Relaxed surfaces of Gd2ZrO5 (Cmcm)

Miller indices refer to the conventional cell with roughly a = 4.2 Å, b = 11.5 Å, c = 11.0 Å. A slab's termination, or an adsorbate's site, needn't be the most stable one. Unless it was free, the lattice is the bulk crystal's, which may come from another functional.

A (110) slab (12 Gd, 30 O and 6 Zr atoms), relaxed in r2SCAN:
48
Lattice="6.0662 0 0 0 10.9718 0 0 0 25.3967" pbc="T T F"
O 1.775 1.06 7.735
O 1.775 4.426 7.736
O 2.096 8.229 7.965
Gd 3.179 6.187 8.268
Gd 3.179 10.271 8.268
Zr 2.775 2.743 8.436
O 4.234 1.311 8.705
O 4.234 4.175 8.703
O 5.304 6.79 8.854
O 5.304 9.668 8.853
Gd 0.182 0.738 9.313
Gd 0.182 4.748 9.313
Zr 0.592 8.229 9.385
O 1.787 6.387 9.93
O 1.787 10.071 9.929
O 1.529 2.743 10.002
O 0.16 0.977 11.579
O 0.16 4.509 11.579
O 0.45 8.229 11.591
Zr 1.334 2.743 12.157
Gd 1.756 6.212 12.161
Gd 1.756 10.246 12.161
O 2.689 1.309 12.62
O 2.689 4.177 12.619
O 3.807 6.795 12.777
O 3.807 9.663 12.778
Gd 4.74 0.726 13.236
Gd 4.74 4.761 13.235
Zr 5.162 8.229 13.24
O 6.046 2.743 13.806
O 0.27 6.463 13.818
O 0.27 9.995 13.818
O 4.967 8.229 15.395
O 4.709 0.901 15.467
O 4.709 4.585 15.467
Zr 5.904 2.743 16.011
Gd 0.247 6.224 16.084
Gd 0.248 10.234 16.084
O 1.192 1.304 16.542
O 1.192 4.182 16.543
O 2.263 6.797 16.691
O 2.262 9.661 16.694
Zr 3.721 8.229 16.961
Gd 3.318 0.701 17.129
Gd 3.318 4.785 17.129
O 4.401 2.743 17.432
O 4.721 6.546 17.661
O 4.721 9.912 17.661

A (100) slab (20 Gd, 50 O and 10 Zr atoms), relaxed in r2SCAN:
80
Lattice="10.9718 0 0 0 11.4062 0 0 0 23.6494" pbc="T T F"
O 1.312 0.459 7.608
O 4.176 0.455 7.634
O 6.798 10.947 7.608
O 9.661 10.951 7.634
Gd 6.186 1.669 7.69
Gd 10.272 1.673 7.688
O 1.081 3.142 7.678
O 4.405 3.138 7.672
O 6.567 8.264 7.678
O 9.891 8.268 7.672
Gd 0.7 9.737 7.69
Gd 4.786 9.733 7.688
O 8.229 2.771 7.827
O 2.743 8.635 7.827
Zr 2.744 1.926 7.927
Zr 8.23 9.48 7.927
O 6.354 2.38 9.74
O 10.103 2.381 9.741
Zr 8.229 3.635 9.702
Gd 0.755 4.129 9.696
Gd 4.73 4.126 9.693
O 6.792 5.092 9.685
O 9.665 5.094 9.686
O 1.306 6.314 9.685
O 4.179 6.312 9.686
Gd 6.241 7.277 9.696
Gd 10.216 7.28 9.693
Zr 2.743 7.771 9.702
O 0.868 9.027 9.74
O 4.617 9.025 9.741
O 2.744 2.595 9.823
O 8.23 8.812 9.823
O 1.311 0.549 11.825
O 4.175 0.549 11.825
Gd 6.197 1.605 11.825
Gd 10.26 1.605 11.825
Zr 2.743 1.976 11.825
O 8.229 2.957 11.825
O 0.99 3.343 11.825
O 4.496 3.344 11.825
O 6.476 8.063 11.825
O 9.982 8.062 11.825
O 2.743 8.449 11.825
Zr 8.229 9.43 11.825
Gd 0.711 9.801 11.825
Gd 4.774 9.801 11.825
O 6.797 10.857 11.825
O 9.661 10.857 11.825
O 2.744 2.595 13.826
O 8.23 8.812 13.826
O 6.354 2.38 13.909
O 10.103 2.381 13.909
Zr 8.229 3.635 13.947
Zr 2.743 7.771 13.947
O 0.868 9.027 13.909
O 4.617 9.025 13.909
Gd 0.755 4.129 13.954
Gd 4.73 4.126 13.956
O 6.792 5.092 13.964
O 9.665 5.094 13.964
O 1.306 6.314 13.964
O 4.179 6.312 13.964
Gd 6.241 7.277 13.954
Gd 10.216 7.28 13.956
Zr 2.744 1.926 15.722
Zr 8.23 9.48 15.722
O 8.229 2.771 15.822
O 2.743 8.635 15.822
O 1.312 0.459 16.041
O 4.176 0.455 16.016
Gd 6.186 1.669 15.96
Gd 10.272 1.673 15.961
O 1.081 3.142 15.972
O 4.405 3.138 15.977
O 6.567 8.264 15.972
O 9.891 8.268 15.977
Gd 0.7 9.737 15.96
Gd 4.786 9.733 15.961
O 6.798 10.947 16.041
O 9.661 10.951 16.016

A (011) slab (12 Gd, 30 O and 6 Zr atoms), relaxed in r2SCAN:
48
Lattice="4.1347 0 0 0 15.8266 0 0 0 26.9699" pbc="T T F"
O 0 0.391 7.847
O 2.067 2.819 8.108
Zr 2.067 0.89 8.292
Gd 0 13.756 8.278
O 2.067 14.444 8.566
O 0 11.676 8.866
O 2.067 6.967 9.109
Gd 2.067 4.689 9.24
Gd 0 7.535 9.842
O 0 5.103 9.918
O 2.067 0.81 10.25
O 0 13.803 10.533
Zr 0 11.518 10.804
O 0 9.497 10.913
Gd 2.067 14.441 10.998
O 2.067 12.047 11.342
O 2.067 4.385 11.605
O 0 6.905 12
Gd 2.067 1.967 12.114
Zr 0 4.883 12.072
O 0 2.717 12.481
O 2.067 15.624 12.877
Gd 0 8.882 13.143
O 0 11.247 13.092
Gd 2.067 11.668 13.828
O 2.067 9.303 13.879
O 0 4.927 14.093
O 2.067 2.007 14.488
Gd 0 2.758 14.855
Zr 2.067 15.668 14.897
O 2.067 13.646 14.97
O 0 0.34 15.365
O 0 8.504 15.629
Gd 0 6.11 15.971
O 2.067 11.054 16.057
Zr 2.067 9.033 16.168
O 2.067 6.748 16.437
O 0 3.914 16.719
Gd 2.067 13.016 17.127
O 2.067 15.449 17.051
Gd 0 0.035 17.729
O 0 13.584 17.86
O 2.067 8.875 18.105
O 0 6.107 18.403
Zr 0 3.835 18.677
Gd 2.067 6.795 18.691
O 0 1.906 18.86
O 2.067 4.333 19.125

A (023) slab (16 Gd, 40 O and 8 Zr atoms), relaxed in r2SCAN:
64
Lattice="4.1347 0 0 2.0674 20.325 0 0 0 27.4219" pbc="T T F"
O 4.135 6.818 7.773
O 2.067 13.261 8.387
O 4.135 10.827 8.53
O 2.067 17.538 8.507
O 2.067 3.907 8.566
Gd 4.135 4.998 8.713
Zr 2.067 11.368 8.878
Gd 2.067 15.297 9.108
Gd 4.135 18.207 9.116
Gd 4.135 8.413 9.164
O 2.067 0.134 9.625
Zr 2.067 2.153 9.613
O 2.067 9.219 9.599
O 4.135 15.871 9.69
O 4.135 2.539 9.871
O 4.135 6.337 10.502
O 2.067 11.695 10.827
O 4.135 18.048 11.341
O 2.067 15.479 11.495
O 2.067 2.186 11.64
O 4.135 8.855 11.705
Gd 2.067 9.653 11.876
Zr 4.135 16.05 11.867
Gd 4.135 20.126 12.119
Gd 4.135 2.751 12.28
Zr 4.135 6.847 12.42
Gd 2.067 13.167 12.436
O 4.135 0.384 12.709
O 4.135 14.01 12.654
O 4.135 4.851 12.925
O 2.067 7.382 12.876
O 2.067 11.169 13.601
O 4.135 16.514 13.821
O 4.135 2.507 14.497
O 4.135 20.3 14.545
O 4.135 6.974 14.713
O 2.067 13.673 14.768
Zr 4.135 0.51 15.001
Gd 4.135 14.515 14.985
Gd 4.135 4.607 15.141
Gd 2.067 7.557 15.303
Gd 4.135 18.029 15.546
Zr 2.067 11.633 15.555
O 2.067 18.828 15.716
O 2.067 5.172 15.781
O 4.135 12.203 15.927
O 2.067 9.634 16.08
O 4.135 15.987 16.595
O 4.135 1.02 16.919
O 4.135 4.819 17.551
O 2.067 11.812 17.732
Zr 2.067 5.204 17.808
O 2.067 7.224 17.797
O 4.135 18.463 17.823
Gd 2.067 9.476 18.305
Gd 4.135 12.385 18.313
Gd 2.067 19.269 18.257
Zr 4.135 16.314 18.544
Gd 4.135 2.36 18.708
O 2.067 3.45 18.855
O 4.135 10.144 18.914
O 2.067 16.855 18.891
O 4.135 14.421 19.035
O 4.135 0.54 19.649
